Relaxed surfaces of Ti4Zn3N7 (R3)

Miller indices refer to the conventional cell with roughly a = 8.6 Å, c = 8.0 Å. A slab's termination, or an adsorbate's site, needn't be the most stable one. Unless it was free, the lattice is the bulk crystal's, which may come from another functional.

A (11-20) slab (21 N, 12 Ti and 9 Zn atoms, net moment 1.7 μB), relaxed in r2SCAN with the first 14 atoms held:
42
Lattice="5.6082 0 0 -1.866 6.9969 0 0 0 26.9311" pbc="T T F"
Zn 3.74 3.993 11.642
N -0.995 5.835 11.633
Zn 0.919 5.502 12.282
N 3.781 0.281 12.373
Ti 0.001 0.001 12.886
N 0.95 1.776 12.886
Ti 2.837 1.491 13.511
N 3.772 3.171 13.512
Ti -0.019 3.019 14.131
N 0.872 4.722 14.158
Zn 2.819 4.486 14.733
N 3.829 6.254 14.652
N 2.762 0.712 15.27
Ti 0.003 6.007 15.298
N -0.104 2.427 7.306
Zn 4.896 0.816 7.839
Zn 1.644 2.315 8.106
N 2.814 3.817 8.166
Ti -0.954 3.605 8.496
N 0.035 5.264 8.744
Ti 1.878 5.016 9.22
N 2.856 6.681 9.285
Ti -0.886 6.507 9.841
N 1.81 1.251 9.852
N 4.784 2.793 10.332
Zn 3.74 1.064 10.48
Ti 0.921 2.539 11.014
N 1.829 4.216 11.006
Zn 4.686 0.484 15.922
N -0.057 2.325 15.884
Zn 1.829 2.009 16.609
N 2.866 3.753 16.646
N -0.002 5.264 17.122
Ti -0.928 3.485 17.18
Ti 1.878 4.957 17.829
N 2.835 6.675 17.816
Ti -0.944 6.571 18.27
N 1.803 1.215 18.566
Zn 3.725 1.108 18.742
N 4.736 2.726 18.865
Ti 0.896 2.686 19.505
N 1.728 4.317 19.481

A (11-20) slab (42 N, 24 Ti and 18 Zn atoms, net moment 2.7 μB), relaxed in r2SCAN with the first 32 atoms held:
84
Lattice="7.2414 0 0 2.8903 10.8376 0 0 0 27.5577" pbc="T T F"
Zn 4.34 0.776 11.642
N 7.339 4.877 11.633
Zn 5.785 6.194 11.642
N 8.784 10.296 11.633
Zn 6.525 3.113 12.282
Zn 7.97 8.532 12.282
N 0.742 1.693 12.373
N 2.187 7.112 12.373
Ti 0.001 -0.001 12.886
N 2.916 4.043 12.886
Ti 1.446 5.418 12.886
N 4.361 9.462 12.886
N 3.537 0.957 13.512
Ti 2.155 2.293 13.511
N 4.982 6.376 13.512
Ti 3.6 7.712 13.511
Ti 4.367 4.66 14.131
Ti 5.813 10.078 14.131
N 5.783 3.359 14.158
N 7.228 8.778 14.158
N 6.501 0.107 14.652
Zn 5.054 1.539 14.733
N 7.946 5.526 14.652
Zn 6.499 6.958 14.733
N 1.421 2.567 15.27
Ti 7.248 3.868 15.298
N 2.866 7.986 15.27
Ti 8.693 9.287 15.298
Zn 0.719 0.776 15.925
N 3.719 4.877 15.916
Zn 2.164 6.194 15.925
N 5.164 10.296 15.916
N 3.802 4.907 7.319
Zn 2.403 5.916 7.839
Zn 4.83 8.954 8.043
N 4.33 1.674 8.145
Zn 3.24 3.226 8.068
N 5.777 7.186 8.215
Ti 5.156 5.438 8.509
Ti 6.601 10.833 8.634
N 6.503 4.044 8.758
N 7.919 9.503 8.795
Ti 5.803 2.278 9.179
Ti 7.211 7.752 9.208
N 8.581 6.377 9.277
N 7.101 0.964 9.378
N 2.183 3.367 9.841
Ti 7.947 4.607 9.823
Ti 9.446 10.086 9.801
N 3.638 8.777 9.884
N 4.338 5.499 10.349
N 2.886 0.098 10.384
Zn 1.458 1.535 10.375
Zn 2.949 6.974 10.453
N 5.033 2.577 11
Ti 3.648 3.868 11
N 6.483 7.981 11.018
Ti 5.08 9.274 11
Zn 2.92 3.125 16.603
N 5.819 7.081 16.628
Zn 4.392 8.52 16.602
N 4.338 1.654 16.659
N 6.521 4.055 17.137
N 7.978 9.497 17.113
Ti 5.06 5.425 17.193
Ti 6.503 10.803 17.216
N 7.163 1.038 17.755
Ti 5.756 2.319 17.815
N 8.624 6.384 17.82
Ti 7.203 7.755 17.834
Ti 8.048 4.65 18.252
Ti 9.487 10.078 18.44
N 3.683 8.744 18.479
N 2.154 3.36 18.552
Zn 1.52 1.522 18.745
Zn 3.013 6.974 18.757
N 4.288 5.536 18.874
N 2.902 0.181 19.012
N 6.477 7.931 19.444
N 5.069 2.557 19.525
Ti 3.752 3.88 19.524
Ti 5.212 9.215 19.525
Zn 4.607 0.714 19.959
N 8.856 10.291 20.023

A (10-10) slab (35 N, 20 Ti and 15 Zn atoms, net moment 3.6 μB), relaxed in r2SCAN with the first 26 atoms held:
70
Lattice="7.9347 0 0 0 8.5655 0 0 0 26.6799" pbc="T T F"
Zn 2.641 7.962 11.185
N 4.676 8.052 11.226
Ti 0.008 1.245 11.528
N 1.93 1.272 11.512
N 7.321 3.03 11.813
Zn 5.285 3.039 11.912
Ti 2.653 4.908 12.295
N 4.575 4.909 12.328
Ti 0.008 6.695 12.612
N 1.93 6.667 12.597
Ti 5.291 0 12.97
N 7.304 0 12.97
Zn 2.641 1.847 13.339
N 4.676 1.766 13.397
Zn 7.93 3.679 13.658
N 2.031 3.77 13.699
Ti 5.298 5.527 14.001
N 7.22 5.555 13.984
N 4.676 7.312 14.285
Zn 2.641 7.322 14.385
Ti 0.008 0.626 14.768
N 1.93 0.626 14.8
Ti 5.298 2.412 15.085
N 7.22 2.384 15.069
Ti 2.646 4.283 15.442
N 4.659 4.283 15.442
Ti 0.132 4.968 7.443
N 1.956 5.096 7.429
N 7.196 6.606 7.651
Ti 5.367 6.765 7.78
N 4.618 8.508 8.066
Ti 2.715 0.084 8.169
N 1.997 1.778 8.498
Zn 0.098 1.913 8.656
N 7.295 3.704 8.751
Zn 5.358 3.766 9.002
Ti 2.612 5.542 9.021
N 4.57 5.522 9.027
Zn 0.004 7.313 9.354
N 2.018 7.35 9.373
Ti 5.277 0.586 9.744
N 7.212 0.607 9.873
Ti 2.663 2.4 10.113
N 4.591 2.358 10.126
Ti 0.015 4.3 10.481
N 1.998 4.261 10.536
Zn 5.278 6.157 10.832
N 7.321 6.041 10.948
N 2.066 6.032 15.861
Zn 0.022 6.148 15.863
Zn 5.332 7.985 16.114
N 7.349 8.069 16.159
N 4.593 1.272 16.429
Ti 2.659 1.225 16.5
N 2.044 3.038 16.757
Zn 0.031 3.018 16.963
Ti 5.345 4.901 17.25
N 7.259 4.902 17.309
N 4.545 6.696 17.529
Ti 2.608 6.758 17.609
N 2.016 0.007 17.777
Ti 0.072 0.028 18.026
Zn 5.542 2.087 18.095
N 7.364 1.677 18.279
Zn 2.82 3.903 18.403
N 4.708 3.749 18.475
Ti 0.128 5.599 18.943
N 1.984 5.552 18.892
Zn 5.599 7.187 18.961
N 7.362 7.305 19.349

A (14-50) slab (49 N, 28 Ti and 21 Zn atoms, net moment 3.5 μB), relaxed in r2SCAN with the first 56 atoms held:
98
Lattice="7.9347 0 0 -2.6449 13.0841 0 0 0 26.0444" pbc="T T F"
N 4.575 6.581 10.542
N 2.031 8.364 10.505
Ti 2.646 0.935 10.595
N 4.659 0.935 10.595
Zn -0.004 2.818 10.609
Zn 5.285 4.677 10.575
N -0.614 4.774 10.599
Ti 2.653 6.557 10.563
Zn -0.004 8.392 10.601
Ti 5.298 10.3 10.624
Ti 2.653 12.114 10.597
N 4.575 12.084 10.587
N 2.031 2.75 10.681
N -0.715 10.307 10.655
N -0.614 13.037 12.124
Ti 5.298 1.889 12.243
Ti 2.653 3.703 12.216
N 4.575 3.673 12.206
Ti 0.001 5.607 12.214
N 2.014 5.607 12.214
Zn 5.285 7.491 12.227
Zn 2.641 9.35 12.194
N 4.676 9.447 12.217
Ti 0.008 11.23 12.182
N 1.93 11.254 12.16
Zn 5.285 13.065 12.219
N 7.22 1.896 12.274
N -0.614 7.423 12.299
N -0.614 4.626 13.743
Zn 2.641 0.939 13.813
N 4.676 1.036 13.836
Ti 0.008 2.819 13.801
N 1.93 2.843 13.779
Zn 5.285 4.654 13.838
N 1.93 8.345 13.825
Ti 0.008 8.376 13.835
N -0.631 10.28 13.832
Ti 5.291 10.28 13.832
Zn 2.641 12.164 13.846
Ti 2.653 6.562 13.861
N 4.575 6.569 13.893
N 4.676 12.095 13.918
Zn -0.004 5.612 15.431
N -0.715 7.516 15.398
Ti 5.298 7.492 15.42
N 4.676 9.299 15.361
N -0.715 13.018 15.444
Ti 5.291 1.869 15.451
N 7.304 1.869 15.451
N 4.676 3.684 15.537
Zn 2.641 3.753 15.465
N 2.031 5.709 15.455
Zn 2.641 9.326 15.457
Ti 0.008 11.235 15.48
N 1.93 11.241 15.512
Ti -2.637 13.049 15.453
N 4.599 1.332 7.353
N 1.876 2.765 7.373
Ti 5.202 4.649 7.374
Ti 2.771 1.134 7.466
Ti 0.03 2.895 7.477
N -0.848 4.609 7.46
N 4.608 6.348 7.53
Zn 2.715 7.08 7.707
Ti 5.257 1.931 8.903
N 7.214 1.881 8.927
Zn 2.599 3.787 8.931
N 4.636 3.768 8.931
Ti -0.05 5.639 8.931
Ti 5.296 7.444 8.933
N 2.024 0.06 8.97
N 1.89 5.686 9.049
Ti 2.752 9.384 9.049
N -0.785 7.331 9.105
N 2.039 11.131 9.133
Zn 0.082 0.155 9.213
N 4.621 9.282 9.174
Zn 0.143 11.372 9.229
Zn 2.701 1.111 16.836
Zn 5.452 10.415 16.827
N 4.638 6.543 16.905
Zn 0.257 8.634 16.857
N -0.6 10.327 16.916
N 4.584 12.118 16.891
Ti 2.731 12.229 16.939
N 4.649 0.934 17.02
N -0.778 4.663 17.035
Ti 0.046 2.806 17.139
Ti 5.241 4.731 17.109
N 2.087 8.287 17.064
N 2.008 2.868 17.198
Ti 2.699 6.607 17.166
Zn 0.284 5.362 18.365
Zn 5.513 2.121 18.461
N 7.371 2.045 18.552
N 4.591 3.812 18.606
Ti 2.752 3.836 18.695
N 2.05 5.591 18.711

A (10-11) slab (14 N, 8 Ti and 6 Zn atoms), relaxed in r2SCAN with the first 12 atoms held:
28
Lattice="5.6082 0 0 -0.933 5.53 0 0 0 24.9915" pbc="T T F"
N 4.762 3.692 10.459
Ti 0.936 3.035 10.676
N 0.95 1.123 11.292
Ti 2.837 0.459 11.468
N 1.829 4.134 11.976
Zn 3.74 3.489 12.223
N 3.772 1.521 12.769
Ti -0.019 0.946 13.043
N 4.613 4.662 13.643
Zn 0.919 3.948 13.796
N 0.872 2.002 14.379
Zn 2.819 1.408 14.56
N 4.879 2.469 7.487
Ti 0.894 2.026 7.563
N 0.901 0.264 8.304
Zn 1.671 5.012 8.658
Zn 3.764 2.535 9.046
N 1.817 3.109 8.984
N 3.757 0.579 9.825
Ti 4.655 5.523 9.874
N 1.927 5.011 15.203
Ti 3.753 4.407 15.376
N 3.874 2.573 15.867
Ti 0.037 1.91 16.175
N -0.815 5.512 16.509
Ti 0.928 4.86 16.832
N 1.046 3.049 17.252
Zn 2.659 1.856 17.432

A (21-31) slab (28 N, 16 Ti and 12 Zn atoms, net moment 1.5 μB), relaxed in r2SCAN with the first 14 atoms held:
56
Lattice="5.6082 0 0 2.799 11.3355 0 0 0 25.9285" pbc="T T F"
Zn 4.673 1.63 12.637
Zn 4.685 4.863 12.605
Ti 1.847 6.449 12.609
Ti 4.703 8.097 12.605
Ti 7.475 9.713 12.621
Zn 4.651 11.326 12.615
Ti 1.869 3.242 12.656
N 2.738 4.862 13.226
N 5.638 6.542 13.238
N 5.647 9.649 13.202
N 2.762 1.677 13.325
N 5.695 3.257 13.348
N 2.816 8.07 13.291
N 8.345 11.264 13.342
Zn 4.796 4.866 7.6
Ti 2.263 6.509 7.726
N 6.15 6.104 8.197
N 3.034 4.961 8.512
N 2.748 8.16 8.552
N 5.562 3.23 8.666
Ti 6.624 4.797 9.675
Ti 0.719 1.82 9.806
Ti 3.975 3.493 9.803
Ti 3.519 9.454 9.77
N 4.382 11.307 9.833
Zn 6.652 8.01 9.958
Zn 3.747 6.478 10.091
Zn 3.494 0.09 10.238
N 4.628 1.696 10.62
N 1.909 3.144 10.66
N 4.878 4.849 10.664
N 4.701 8.209 10.704
N 7.491 9.808 10.745
N 1.82 6.32 10.801
Ti 5.566 -0.001 15.308
Ti 2.793 1.597 15.286
Ti 5.602 3.208 15.28
Zn 2.785 4.887 15.258
Zn 5.605 6.47 15.306
Ti 2.809 8.091 15.316
Zn 5.592 9.727 15.328
N 3.759 0.07 15.729
N 0.914 1.605 15.757
N 3.763 3.162 15.819
N 3.648 9.707 15.885
N 6.495 4.764 15.978
N 3.701 6.558 15.973
N 6.63 8.113 15.973
Zn 3.395 3.592 17.763
Ti 6.534 4.884 17.886
Ti 6.534 8.018 17.898
Zn 3.328 9.338 17.907
Ti 3.797 6.48 17.966
N 1.857 6.451 18.338
N 4.739 4.892 18.362
N 4.744 8.054 18.394

A (21-34) slab (49 N, 28 Ti and 21 Zn atoms, net moment 6.5 μB), relaxed in r2SCAN with the first 42 atoms held:
98
Lattice="5.6082 0 0 -1.866 18.5049 0 0 0 24.5523" pbc="T T F"
Zn 3.752 2.628 10.649
N 1.805 3.25 10.649
N 3.772 8.549 10.589
Zn 3.74 10.591 10.643
N 1.829 11.279 10.596
N 3.829 16.589 10.635
Ti 0.001 0 10.656
N 3.781 0.581 10.721
Zn 1.852 5.281 10.663
N -0.062 6.008 10.725
Ti -0.019 7.919 10.682
Ti 1.904 13.202 10.653
N 0.017 13.889 10.68
Ti 0.003 15.897 10.651
N 2.839 13.836 12.208
N 0.896 16.567 12.215
N 0.95 0.671 12.299
Ti 0.936 2.68 12.27
N 4.762 3.372 12.255
Ti 4.676 5.288 12.276
N 2.848 5.869 12.34
Zn 2.819 7.916 12.268
N 0.872 8.537 12.269
Zn 0.919 10.569 12.282
N -0.995 11.296 12.344
Ti -0.952 13.207 12.302
Zn 2.807 15.879 12.262
Ti 0.971 18.49 12.272
N 3.772 0.619 13.827
N 1.829 3.35 13.835
Zn 3.74 2.661 13.882
Ti 1.904 5.272 13.892
N 0.017 5.959 13.919
Ti 0.003 7.967 13.889
N 3.829 8.659 13.874
Ti 3.743 10.576 13.895
Zn 1.886 13.203 13.888
N -0.061 13.825 13.888
Zn -0.014 15.857 13.901
Ti 3.723 18.494 13.921
N 1.915 11.156 13.96
N 3.68 16.584 13.964
N 3.673 0.733 7.423
N 0.12 6.045 7.374
N 3.904 16.515 7.414
Ti 3.649 2.521 7.48
N 1.875 3.275 7.503
Ti -0.09 7.865 7.512
N 3.744 8.503 7.516
N 1.812 11.145 7.542
N -0.063 13.957 7.519
Ti -0.048 15.86 7.493
Ti 1.764 5.183 7.553
Zn 1.616 13.032 7.638
Zn 3.464 18.345 7.601
Zn 3.566 10.426 7.684
Zn 4.693 5.266 8.93
Zn 2.838 15.851 8.943
Zn 2.732 0.009 8.984
Ti 0.911 2.634 9.012
N 4.721 3.245 8.964
N 2.788 5.963 9
Ti 2.85 7.859 9.017
Ti 0.922 10.579 9.009
N -0.852 11.343 8.993
Ti -0.966 13.26 8.973
N 0.833 0.702 9.136
N 0.971 8.571 9.075
N 2.799 13.807 9.097
N 0.893 16.481 9.101
N 0.919 0.624 15.443
N 2.807 5.911 15.436
N 0.889 8.598 15.433
Ti 0.977 10.52 15.541
N -0.889 11.272 15.499
Ti -0.932 13.264 15.529
N 2.893 13.956 15.507
Zn 0.942 2.628 15.587
N 4.634 3.343 15.589
Ti 4.632 5.255 15.567
Zn 2.796 7.961 15.618
Ti 2.828 15.892 15.565
N 0.997 16.455 15.602
Zn 0.982 18.5 15.587
Zn 1.668 5.057 16.891
Zn -0.264 7.754 16.939
Zn 1.727 13.064 16.852
N -0.059 5.858 17.019
N -0.003 13.889 17.018
Ti -0.095 15.76 17.012
Ti 3.677 18.495 16.968
N 3.884 0.832 17.094
N 2.06 3.191 17.138
Ti 3.636 10.51 17.064
N 1.836 11.156 17.053
N 3.789 16.585 17.079
Ti 3.765 2.685 17.186
N 3.747 8.739 17.165
